Relaxed surfaces of BeHg2ZnTe4 (I-42m)

Miller indices refer to the conventional cell with roughly a = 6.2 Å, c = 12.6 Å. A slab's termination, or an adsorbate's site, needn't be the most stable one. Unless it was free, the lattice is the bulk crystal's, which may come from another functional.

A (001) slab (2 Be, 4 Hg, 8 Te and 2 Zn atoms), relaxed in r2SCAN:
16
Lattice="6.1874 0 0 0 6.1874 0 0 0 26.8239" pbc="T T F"
Hg 0 3.094 8.379
Te 1.92 1.368 8.802
Te 4.267 4.819 8.802
Zn 0 0 10.235
Be 3.094 3.094 10.258
Te 4.633 1.701 11.644
Te 1.554 4.486 11.644
Hg 3.094 0 13.24
Hg 0 3.094 13.584
Te 1.54 1.393 15.18
Te 4.648 4.795 15.18
Be 0 0 16.566
Zn 3.094 3.094 16.589
Te 5.014 1.726 18.022
Te 1.173 4.462 18.022
Hg 3.094 0 18.445

A (102) slab (5 Be, 10 Hg, 20 Te and 5 Zn atoms), relaxed in r2SCAN:
40
Lattice="6.1874 0 0 0 17.6348 0 0 0 23.477" pbc="T T F"
Te 1.405 6.554 6.941
Te 1.346 15.216 7.055
Te 1.626 11.396 7.269
Te 1.815 2.382 7.378
Hg 0.389 0.056 7.808
Hg 0.394 8.982 7.777
Zn 0.3 4.418 7.933
Be 0.302 13.267 7.964
Hg 2.86 6.75 9.338
Te 4.61 13.252 9.414
Hg 2.926 15.556 9.368
Be 3.006 2.291 9.514
Te 4.407 4.338 9.477
Zn 2.992 11.115 9.526
Te 4.463 0.29 9.619
Te 4.584 8.985 9.728
Te 1.566 2.236 11.571
Zn 6.082 0.134 11.739
Hg 6.149 4.546 11.689
Be 6.036 8.951 11.739
Te 1.378 10.928 11.685
Te 1.378 6.975 11.792
Hg 6.149 13.357 11.788
Te 1.566 15.666 11.906
Te 4.584 8.917 13.749
Te 4.463 17.612 13.858
Zn 2.992 6.787 13.951
Te 4.407 13.565 14
Be 3.006 15.612 13.963
Hg 2.926 2.346 14.109
Te 4.61 4.65 14.063
Hg 2.86 11.152 14.139
Be 0.302 4.635 15.513
Zn 0.3 13.484 15.544
Hg 0.389 0.212 15.669
Hg 0.394 8.92 15.7
Te 1.815 15.52 16.099
Te 1.626 6.507 16.208
Te 1.346 2.687 16.422
Te 1.405 11.348 16.536

A (110) slab (3 Be, 6 Hg, 12 Te and 3 Zn atoms), relaxed in r2SCAN with the first 8 atoms held:
24
Lattice="7.6554 0 0 -2.6545 7.1804 0 0 0 25.3145" pbc="T T F"
Te 6.532 0.782 11.505
Hg 3.828 0 11.622
Hg -1.327 3.59 11.622
Te 1.377 4.372 11.738
Zn 0 0 13.809
Te 2.44 1.109 13.809
Be 2.5 3.59 13.809
Te 4.807 4.507 13.809
Te 1.474 4.305 7.023
Te 6.669 0.687 7.267
Hg -0.983 3.377 7.824
Hg 1.492 6.931 7.824
Be 7.63 0.018 9.395
Te 2.284 0.948 9.441
Zn 2.434 3.636 9.375
Te 4.904 4.71 9.441
Te 1.31 4.42 15.795
Hg 3.728 0.063 16.149
Te 6.483 0.817 16.057
Hg 6.235 3.662 16.149
Zn 2.819 3.368 17.641
Be -2.357 6.973 17.64
Te 2.316 0.893 18.438
Te 4.966 4.698 18.438
